Relaxed structures from a DFT study of a Si dangling bond (backed by three C) near the interface of SiO2 on 4H-SiC(11-20)

They can include metastable forms and reference structures, such as a clean host or a free molecule. Learned potentials proposed many of the starting structures, and made any amorphous part.

A reaction's end (C80H5O57Si106, net moment 1 μB), relaxed in HSE06:
248
Lattice="10.6618 0 0 0 10.0772 0 0.455 0.5969 26.1351" pbc="T T T"
C 8.102 2.113 0.545
Si 2.798 0.15 0.633
C 2.825 2.074 0.596
C 6.414 9.518 0.623
Si 8.115 0.208 0.732
Si 4.569 5.188 0.741
C 4.548 7.075 0.672
Si 6.34 7.619 0.677
Si 1.022 2.633 0.779
Si 6.329 2.724 0.786
C 0.932 4.529 0.794
C 6.333 4.594 0.84
Si 9.92 5.351 0.805
C 10.049 7.219 0.754
C 1.077 9.512 0.76
Si 1.173 7.668 0.904
Si 5.446 0.145 2.169
Si 0.124 0.168 2.233
Si 3.695 2.663 2.195
Si 9.018 2.726 2.15
C 7.27 7.105 2.233
Si 9.045 7.769 2.245
C 3.671 9.613 2.204
C 9.013 9.655 2.242
C 5.458 2.033 2.269
C 0.117 2.052 2.269
C 3.682 4.548 2.255
C 9.025 4.617 2.284
Si 1.91 5.158 2.301
Si 7.249 5.222 2.325
Si 3.717 7.71 2.26
C 1.982 7.028 2.384
C 2.79 2.055 3.745
C 8.13 2.084 3.728
C 6.354 9.612 3.73
Si 2.798 0.163 3.754
Si 8.124 0.192 3.767
Si 1.009 2.676 3.8
Si 6.348 2.678 3.79
C 1.014 4.557 3.827
C 6.346 4.568 3.824
Si 4.576 5.196 3.791
Si 9.909 5.21 3.817
C 4.611 7.095 3.782
C 9.915 7.111 3.791
Si 1.034 7.716 3.831
Si 6.378 7.729 3.773
C 1.025 9.605 3.77
Si 0.13 0.164 5.311
Si 5.461 0.163 5.287
C 0.123 2.054 5.329
C 5.459 2.055 5.319
Si 3.681 2.679 5.294
Si 9.013 2.689 5.296
C 3.685 4.569 5.323
C 9.016 4.576 5.337
Si 1.912 5.199 5.345
Si 7.241 5.204 5.342
C 7.253 7.1 5.314
Si 3.698 7.72 5.312
Si 9.022 7.73 5.321
C 3.686 9.608 5.294
C 9.011 9.621 5.304
C 1.921 7.094 5.353
Si 2.795 0.163 6.835
Si 8.124 0.169 6.841
C 2.79 2.057 6.831
C 8.121 2.062 6.837
C 4.584 7.096 6.843
Si 6.357 7.723 6.845
C 1.018 9.611 6.85
C 6.348 9.611 6.831
Si 1.014 2.682 6.863
Si 6.345 2.682 6.856
C 1.02 4.57 6.874
C 6.35 4.571 6.869
Si 4.577 5.202 6.856
Si 9.908 5.206 6.865
C 9.913 7.102 6.855
Si 1.027 7.723 6.871
C 5.453 2.058 8.39
C 10.783 2.061 8.402
Si 3.677 2.681 8.37
Si 9.008 2.685 8.383
C 3.686 4.569 8.39
C 9.017 4.574 8.392
Si 1.913 5.202 8.405
Si 7.243 5.204 8.397
C 1.918 7.098 8.399
C 7.249 7.099 8.379
Si 3.693 7.72 8.374
Si 9.022 7.725 8.386
C 3.681 9.608 8.372
C 9.011 9.614 8.377
Si 5.456 10.241 8.373
Si 10.786 10.245 8.387
C 2.781 2.053 9.893
C 8.113 2.06 9.918
Si 1.007 2.684 9.946
Si 6.338 2.682 9.933
C 1.024 4.572 9.941
C 6.355 4.571 9.932
Si 4.581 5.199 9.923
Si 9.913 5.205 9.92
C 4.589 7.092 9.895
C 9.92 7.099 9.917
Si 1.029 7.725 9.929
Si 6.363 7.722 9.91
C 1.009 9.617 9.926
C 6.342 9.612 9.911
Si 2.786 10.238 9.909
Si 8.118 10.243 9.912
Si 3.664 2.676 11.421
C 7.277 7.099 11.437
Si 3.7 7.708 11.421
C 3.673 9.598 11.444
C 9.002 9.618 11.445
Si 5.437 10.246 11.445
C 5.437 2.061 11.473
C 10.764 2.076 11.503
Si 8.995 2.687 11.455
C 3.69 4.557 11.457
C 9.029 4.574 11.451
Si 1.925 5.205 11.474
Si 7.252 5.202 11.461
C 1.926 7.099 11.456
Si 9.047 7.731 11.453
Si 10.777 10.254 11.466
C 2.719 2.024 12.889
C 4.647 7.032 12.888
Si 6.38 7.736 12.944
C 8.074 2.043 12.984
Si 6.318 2.681 13.03
C 1.076 4.617 13.046
C 6.37 4.564 13.014
Si 4.593 5.155 12.997
Si 9.944 5.227 12.963
C 9.95 7.109 12.994
Si 1.069 7.74 13.005
C 0.993 9.616 12.999
C 6.3 9.626 12.976
Si 2.76 10.224 12.975
Si 8.078 10.223 12.975
Si 1.005 2.719 13.054
Si 3.558 2.602 14.4
Si 8.967 2.729 14.429
Si 3.855 7.678 14.385
C 9.027 4.609 14.468
Si 7.276 5.299 14.489
C 2.072 7.206 14.525
C 7.255 7.159 14.492
Si 9.014 7.699 14.515
C 3.71 9.519 14.466
C 8.981 9.555 14.454
Si 10.69 10.216 14.498
C 5.344 2.036 14.563
C 10.712 2.037 14.579
C 3.718 4.503 14.587
Si 1.984 5.327 14.593
Si 5.437 10.216 14.561
H 8.488 9.932 15.357
O 4.753 7.269 15.723
O 6.419 5.008 15.849
O 0.951 5.066 15.819
O 9.691 6.923 15.838
O 0.553 9.462 15.847
O 3.051 9.485 15.77
O 6.191 9.466 15.817
O 5.483 2.684 15.855
Si 10.007 5.317 15.9
Si 1.781 8.414 15.949
O 8.448 2.339 15.953
O 0.324 2.449 15.96
Si 4.984 4.265 15.986
Si 6.288 7.822 15.963
Si 9.678 2.816 16.924
O 9.592 4.432 17.203
O 1.668 7.634 17.347
H 2.747 1.344 17.441
H 2.087 1.683 17.418
O 4.36 4.58 17.426
O 6.93 7.497 17.421
O 9.695 2.083 18.325
Si 1.715 7.822 18.947
Si 7.155 8.115 18.915
Si 4.549 4.302 18.997
O 8.592 8.87 18.98
O 3.28 8.093 19.238
O 5.848 9.039 19.154
O 0.603 8.933 19.34
O 4.004 2.853 19.358
O 6.11 4.356 19.379
O 3.774 10.472 19.664
O 1.387 6.503 19.835
Si 9.319 2.134 19.892
O 3.732 5.372 19.859
Si 4.409 9.037 19.879
Si 9.816 9.223 20.001
O 7.772 2.49 20.119
O 7.195 7.072 20.14
Si 3.314 1.765 20.292
O 1.722 1.985 20.285
O 9.664 0.679 20.445
Si 6.877 3.712 20.65
O 10.179 3.216 20.719
Si 2.459 5.728 20.78
Si 0.994 2.995 21.311
O 7.74 4.875 21.344
O 1.753 4.416 21.379
O 9.727 8.438 21.4
O 4.597 8.65 21.433
Si 7.176 6.36 21.59
O 5.828 3.233 21.756
O 3.72 1.803 21.851
O 3.019 6.616 22.017
O 5.66 6.368 22.169
Si 4.407 7.367 22.396
Si 5.016 2.222 22.694
O 8.111 7.022 22.726
O 1.004 2.334 22.796
Si 8.991 8.369 22.827
O 5.911 0.939 23.021
O 7.995 9.589 23.155
O 4.396 7.88 23.923
Si 7.202 0.669 23.952
O 8.091 2.027 23.965
O 10.131 8.285 23.979
O 4.558 2.93 24.058
O 10.043 3.781 24.084
Si 0.86 3.145 24.183
O 2.23 4.022 24.364
O 7.594 4.557 24.468
Si 8.65 3.306 24.781
Si 3.643 3.669 25.143
Si 3.957 8.342 25.394
Si 10.3 8.975 25.422
O 6.486 10.473 25.408
Si 7.767 5.787 25.536
O 7.444 7.406 25.488
O 3.87 9.979 25.499
O 9.147 10.107 25.549
O 0.768 2.451 25.646
O 4.314 5.095 25.56
O 0.964 9.95 25.554
O 9.374 5.644 25.71
O 2.47 7.74 25.722
H 6.015 2.886 25.755
H 1.911 5.525 26.059

A reaction's end (C80H5O57Si106, net moment 1 μB), relaxed in HSE06:
248
Lattice="10.6618 0 0 0 10.0772 0 0.455 0.5969 26.1351" pbc="T T T"
C 8.101 2.112 0.544
Si 2.798 0.149 0.633
C 2.824 2.073 0.596
C 6.413 9.518 0.622
Si 8.115 0.208 0.731
Si 4.569 5.186 0.74
C 4.548 7.074 0.67
Si 6.34 7.618 0.677
Si 1.022 2.632 0.78
Si 6.328 2.723 0.786
C 0.932 4.528 0.794
C 6.333 4.593 0.839
Si 9.92 5.35 0.805
C 10.048 7.219 0.753
C 1.076 9.511 0.76
Si 1.173 7.667 0.903
Si 9.018 2.725 2.15
Si 5.446 0.144 2.169
Si 0.124 0.168 2.233
Si 3.695 2.663 2.195
C 7.27 7.105 2.232
Si 9.045 7.768 2.245
C 3.672 9.613 2.204
C 9.013 9.655 2.241
C 5.458 2.032 2.269
C 0.117 2.051 2.27
C 3.682 4.547 2.254
C 9.025 4.616 2.284
Si 1.91 5.158 2.301
Si 7.249 5.221 2.325
Si 3.717 7.709 2.259
C 1.982 7.028 2.384
C 2.79 2.055 3.746
C 8.13 2.084 3.728
C 6.355 9.612 3.731
Si 2.798 0.163 3.754
Si 8.125 0.192 3.767
Si 1.01 2.676 3.801
Si 6.348 2.678 3.79
C 1.015 4.557 3.827
C 6.347 4.568 3.824
Si 4.576 5.196 3.791
Si 9.91 5.21 3.816
C 4.612 7.095 3.781
C 9.915 7.111 3.791
Si 1.034 7.716 3.831
Si 6.378 7.729 3.772
C 1.026 9.605 3.77
Si 0.131 0.164 5.311
Si 5.462 0.163 5.287
C 0.125 2.054 5.329
C 5.46 2.055 5.32
Si 3.682 2.679 5.295
Si 9.014 2.689 5.296
C 3.686 4.569 5.323
C 9.017 4.576 5.337
Si 1.913 5.199 5.344
Si 7.242 5.204 5.342
C 7.253 7.1 5.314
Si 3.699 7.72 5.312
Si 9.023 7.73 5.321
C 3.687 9.609 5.295
C 9.012 9.621 5.304
C 1.922 7.095 5.353
Si 2.796 0.164 6.837
Si 8.125 0.169 6.841
C 2.792 2.058 6.833
C 8.123 2.063 6.838
C 4.585 7.096 6.843
Si 6.358 7.724 6.844
C 6.35 9.612 6.831
Si 1.015 2.682 6.864
Si 6.346 2.683 6.856
C 1.021 4.571 6.874
C 6.351 4.572 6.869
Si 4.578 5.202 6.856
Si 9.91 5.206 6.864
C 9.914 7.102 6.855
Si 1.028 7.724 6.871
C 1.019 9.612 6.85
C 5.455 2.059 8.391
C 10.784 2.062 8.403
Si 3.678 2.681 8.373
Si 9.01 2.686 8.383
C 3.688 4.57 8.389
C 9.019 4.575 8.391
Si 1.915 5.203 8.404
Si 7.245 5.205 8.396
C 1.919 7.099 8.399
C 7.25 7.1 8.379
Si 3.694 7.721 8.374
Si 9.024 7.726 8.386
C 3.683 9.609 8.374
C 9.012 9.615 8.378
Si 5.458 10.242 8.374
Si 10.788 10.246 8.388
C 2.783 2.054 9.898
C 8.115 2.062 9.919
Si 1.01 2.686 9.946
Si 6.34 2.684 9.933
C 1.027 4.573 9.94
C 6.358 4.572 9.931
Si 4.583 5.2 9.923
Si 9.915 5.206 9.919
C 4.591 7.094 9.896
C 9.922 7.101 9.916
Si 1.031 7.726 9.928
Si 6.365 7.724 9.91
C 1.011 9.618 9.926
C 6.344 9.614 9.912
Si 2.788 10.239 9.912
Si 8.12 10.244 9.912
Si 3.664 2.677 11.427
C 9.032 4.576 11.449
C 7.28 7.101 11.436
Si 3.703 7.71 11.422
C 3.675 9.6 11.447
C 9.004 9.619 11.445
Si 5.439 10.248 11.446
C 5.44 2.063 11.473
C 10.768 2.077 11.504
Si 8.998 2.688 11.455
C 3.694 4.559 11.456
Si 1.928 5.207 11.472
Si 7.255 5.205 11.459
C 1.929 7.101 11.455
Si 9.049 7.732 11.452
Si 10.779 10.255 11.466
C 2.729 2.032 12.903
C 4.649 7.032 12.89
Si 6.382 7.737 12.944
C 8.078 2.045 12.984
Si 6.325 2.684 13.027
C 1.078 4.619 13.042
C 6.376 4.567 13.011
Si 4.596 5.156 12.997
Si 9.948 5.229 12.96
C 9.954 7.111 12.993
Si 1.073 7.742 13.004
C 0.996 9.618 12.998
C 6.301 9.627 12.977
Si 2.762 10.229 12.979
Si 8.08 10.225 12.975
Si 1.012 2.721 13.053
Si 3.566 2.595 14.421
Si 8.971 2.73 14.429
Si 3.858 7.682 14.386
C 9.033 4.61 14.466
Si 7.282 5.3 14.486
C 2.076 7.206 14.523
C 7.259 7.16 14.491
Si 9.018 7.7 14.514
C 3.712 9.523 14.474
C 8.983 9.556 14.454
Si 10.692 10.216 14.497
C 5.353 2.041 14.554
C 10.715 2.038 14.579
C 3.722 4.497 14.579
Si 1.99 5.326 14.587
Si 5.441 10.221 14.565
H 8.491 9.933 15.358
H 2.874 2.085 15.621
O 4.758 7.269 15.722
O 5.47 2.69 15.85
O 6.427 5.007 15.846
O 0.958 5.063 15.813
O 9.697 6.923 15.836
O 0.558 9.461 15.844
O 3.056 9.476 15.78
O 6.197 9.467 15.817
Si 10.014 5.316 15.898
Si 1.783 8.408 15.949
O 8.45 2.343 15.952
O 0.325 2.445 15.963
Si 4.986 4.277 15.978
Si 6.292 7.823 15.961
Si 9.68 2.816 16.925
O 9.599 4.433 17.201
O 1.663 7.626 17.346
O 4.359 4.593 17.417
O 6.933 7.495 17.419
H 2.063 1.246 17.59
O 9.688 2.083 18.327
Si 1.712 7.813 18.946
Si 7.154 8.114 18.913
Si 4.54 4.295 18.985
O 8.59 8.87 18.98
O 3.277 8.085 19.237
O 5.845 9.035 19.15
O 3.966 2.848 19.319
O 0.6 8.922 19.341
O 6.101 4.331 19.371
O 3.77 10.468 19.651
O 1.388 6.491 19.832
Si 9.317 2.131 19.895
O 3.736 5.365 19.86
Si 4.405 9.034 19.873
Si 9.815 9.219 20.001
O 7.77 2.481 20.127
O 7.192 7.07 20.136
Si 3.306 1.76 20.277
O 1.711 1.969 20.288
O 9.667 0.675 20.445
Si 6.873 3.705 20.648
O 10.177 3.213 20.723
Si 2.461 5.72 20.778
Si 0.992 2.988 21.313
O 7.733 4.873 21.336
O 1.758 4.405 21.376
O 9.723 8.435 21.4
O 4.59 8.651 21.429
Si 7.172 6.358 21.587
O 3.722 1.805 21.833
O 5.825 3.234 21.757
O 3.017 6.612 22.014
O 5.657 6.37 22.166
Si 4.403 7.368 22.392
Si 5.012 2.219 22.689
O 8.109 7.018 22.724
O 1.005 2.33 22.8
Si 8.987 8.366 22.828
O 5.907 0.936 23.019
O 7.99 9.586 23.156
O 4.391 7.88 23.92
Si 7.198 0.668 23.951
O 8.087 2.025 23.963
O 10.127 8.283 23.979
O 4.548 2.923 24.053
O 10.041 3.778 24.083
Si 0.859 3.143 24.184
O 2.227 4.023 24.366
O 7.594 4.555 24.468
Si 8.648 3.303 24.78
Si 3.641 3.667 25.142
Si 3.956 8.341 25.392
Si 10.3 8.974 25.422
O 6.484 10.473 25.407
Si 7.767 5.786 25.535
O 7.444 7.405 25.487
O 3.869 9.978 25.499
O 9.146 10.106 25.549
O 0.767 2.45 25.648
O 4.316 5.092 25.558
O 0.963 9.948 25.554
O 9.374 5.643 25.709
O 2.469 7.739 25.722
H 6.014 2.886 25.754
H 1.912 5.525 26.059
